Relaxed structures: Mg3La4Co2

Films of Mg3La4Co2 with (110) faces were cut to different thicknesses. Each has the bulk's composition, and bare surfaces. Indices refer to the conventional cell of the ordered crystal (P2/m). The in-plane lattice was held at the bulk's, and all atoms relaxed.

Mg3La4Co2 (P2/m), relaxed in PBEsol:
{"group": "P2/m", "cell": {"a": 7.924, "b": 3.715, "c": 8.651, "beta": 114.14}, "sites": [["Co", "2n", 0.3293, 0.5, 0.9462], ["La", "2m", 0.1221, 0, 0.7328], ["La", "2m", 0.41, 0, 0.1822], ["Mg", "1b", 0, 0.5, 0], ["Mg", "2n", 0.2834, 0.5, 0.4627]]}

The (110) surface of Mg3La4Co2 (P2/m), 6.6 Å film, relaxed in r2SCAN:
18
Lattice="8.9141 -0.0841 0 -3.4177 8.2522 0 0 0 18.8024" pbc="T T F"
La 5.691 -0.005 6.486
La 0.035 2.668 6.821
Co -1.698 4.948 7.082
Mg 2.837 4.782 7.351
Mg 5.458 6.955 7.532
Co 7.244 0.748 7.779
La 5.845 3.47 8.543
Mg 3.068 1.126 8.6
La -0.415 5.726 8.837
La 2.527 7.259 9.965
Mg 2.462 3.607 10.203
La -0.316 1.262 10.26
Co 7.2 3.901 11.024
Mg 5.568 5.946 11.27
Mg -0.725 8.203 11.451
Co 3.81 8.037 11.72
La 5.494 2.065 11.981
La -0.162 4.738 12.316

The (110) surface of Mg3La4Co2 (P2/m), 6.6 Å film, relaxed in PBEsol:
18
Lattice="8.6512 -0.0005 0 -3.2406 8.129 0 0 0 18.8024" pbc="T T F"
La 2.19 8.118 6.474
La -0.142 2.67 6.684
Co -1.65 4.754 7.065
Mg 2.765 4.736 7.341
Mg 5.366 6.913 7.61
Co 6.94 0.785 7.856
Mg 2.866 1.103 8.501
La 5.645 3.431 8.622
La -0.273 5.578 8.878
La 2.443 7.283 9.924
La -0.234 1.301 10.181
Mg 2.545 3.628 10.302
Co -1.529 3.947 10.946
Mg 5.455 5.947 11.193
Mg -0.595 8.124 11.461
Co 3.82 8.107 11.738
La 5.553 2.061 12.118
La -0.02 4.743 12.328

The (110) surface of Mg3La4Co2 (P2/m), 9.9 Å film, relaxed in r2SCAN:
27
Lattice="8.9141 -0.0841 0 -3.4177 8.2522 0 0 0 22.1074" pbc="T T F"
La 6.205 0.594 6.346
Mg 0.021 6.673 6.516
La 0.406 2.837 7.339
Co -1.568 4.906 7.458
Mg -2.908 7.349 7.778
Co 7.381 0.809 8.148
La 5.456 3.697 8.115
Mg 3.216 0.778 8.728
La 2.766 7.027 9.408
Co 7.594 2.83 9.496
La -0.447 5.556 9.508
Mg 2.446 3.49 10.147
La 0.063 1.066 10.731
Mg 5.521 5.592 11.054
La 5.483 1.949 11.377
Mg -0.317 7.777 11.96
Co 6.866 0.101 12.612
La 2.576 5.711 12.599
La -0.637 4.24 12.699
Mg 2.33 2.237 13.379
Co 7.079 2.122 13.959
La 5.587 7.486 13.992
Mg 5.036 3.918 14.329
Co 3.696 6.362 14.65
La 5.14 0.178 14.768
Mg 2.107 4.594 15.591
La -0.659 2.421 15.761

The (110) surface of Mg3La4Co2 (P2/m), 9.9 Å film, relaxed in PBEsol:
27
Lattice="8.6512 -0.0005 0 -3.2406 8.129 0 0 0 22.1074" pbc="T T F"
La 6.01 0.736 6.408
Mg 0.192 6.586 6.561
La 0.349 2.848 7.393
Co -1.441 4.895 7.507
Mg -2.789 7.279 7.801
La 5.228 3.753 8.134
Co 7.135 0.983 8.292
Mg 3.146 0.82 8.716
La 2.745 6.985 9.396
Co 7.329 3.039 9.642
La -0.357 5.547 9.55
Mg 2.33 3.461 10.149
La 0.071 1.028 10.784
Mg 5.411 5.581 11.054
La 5.34 2.005 11.323
Mg -0.16 7.701 11.959
Co 3.492 8.123 12.465
La 2.527 5.615 12.557
La -0.575 4.177 12.711
Mg 2.264 2.213 13.392
Co 6.927 2.049 13.816
La 5.593 7.409 13.973
Mg 4.959 3.883 14.307
Co 3.611 6.268 14.6
La 5.062 0.186 14.714
Mg 1.978 4.576 15.546
La -0.599 2.297 15.7

The (110) surface of Mg3La4Co2 (P2/m), 13.2 Å film, relaxed in r2SCAN:
36
Lattice="8.9141 -0.0841 0 -3.4177 8.2522 0 0 0 25.4125" pbc="T T F"
La 6.288 0.475 6.329
Mg 0.114 6.542 6.441
La 0.616 2.754 7.352
Co -1.479 4.777 7.395
Mg -2.804 7.242 7.618
Co 7.496 0.638 8.077
La 5.541 3.686 8.176
Mg 3.365 0.7 8.679
Co -1.117 2.76 9.282
La -0.428 5.513 9.441
La 2.91 6.866 9.482
Mg 2.546 3.462 10.257
La 0.29 0.87 10.584
La 5.536 1.87 11.271
Mg 5.552 5.626 11.276
Mg -0.291 7.503 12.121
Co 3.908 7.731 12.187
La -0.534 3.839 12.454
La 2.679 5.71 12.958
Co 7.151 1.735 13.226
Mg 2.436 2.046 13.291
Mg 5.506 3.84 14.136
La 5.523 7.596 14.141
La 5.272 0.427 14.828
Mg -0.401 6.088 15.156
La -0.765 2.683 15.93
La 2.573 4.037 15.971
Co 3.261 6.79 16.131
Mg 2.197 0.597 16.733
La 5.518 5.779 17.236
Co 6.98 0.576 17.336
Mg 4.949 2.308 17.795
Co 3.624 4.773 18.018
La 1.529 6.796 18.061
Mg 2.031 3.008 18.972
La 8.188 0.739 19.084

The (110) surface of Mg3La4Co2 (P2/m), 13.2 Å film, relaxed in PBEsol:
36
Lattice="8.6512 -0.0005 0 -3.2406 8.129 0 0 0 25.4125" pbc="T T F"
La 6.046 0.66 6.392
Mg 0.243 6.462 6.49
La 0.553 2.737 7.393
Co -1.385 4.737 7.426
Mg -2.728 7.167 7.654
Co 7.186 0.814 8.216
La 5.326 3.728 8.253
Mg 3.261 0.756 8.699
Co -1.037 2.836 9.458
La -0.386 5.501 9.472
La 2.81 6.826 9.486
Mg 2.381 3.447 10.262
La 0.249 0.834 10.634
La 5.407 1.904 11.258
Mg 5.415 5.599 11.279
Mg -0.139 7.448 12.113
Co 3.671 7.655 12.106
La -0.465 3.852 12.454
La 2.635 5.612 12.959
Co 7.15 1.808 13.306
Mg 2.309 2.016 13.299
Mg 5.406 3.864 14.134
La 5.415 7.56 14.154
La 5.162 0.501 14.779
Mg -0.211 6.017 15.15
La -0.639 2.637 15.926
La 2.556 3.963 15.94
Co 3.207 6.628 15.954
Mg 2.15 0.579 16.713
Co 6.876 0.52 17.196
La 5.495 5.736 17.16
Mg 4.898 2.296 17.759
Co 3.556 4.726 17.986
La 1.617 6.726 18.02
Mg 1.927 3.001 18.922
La 8.016 0.674 19.02
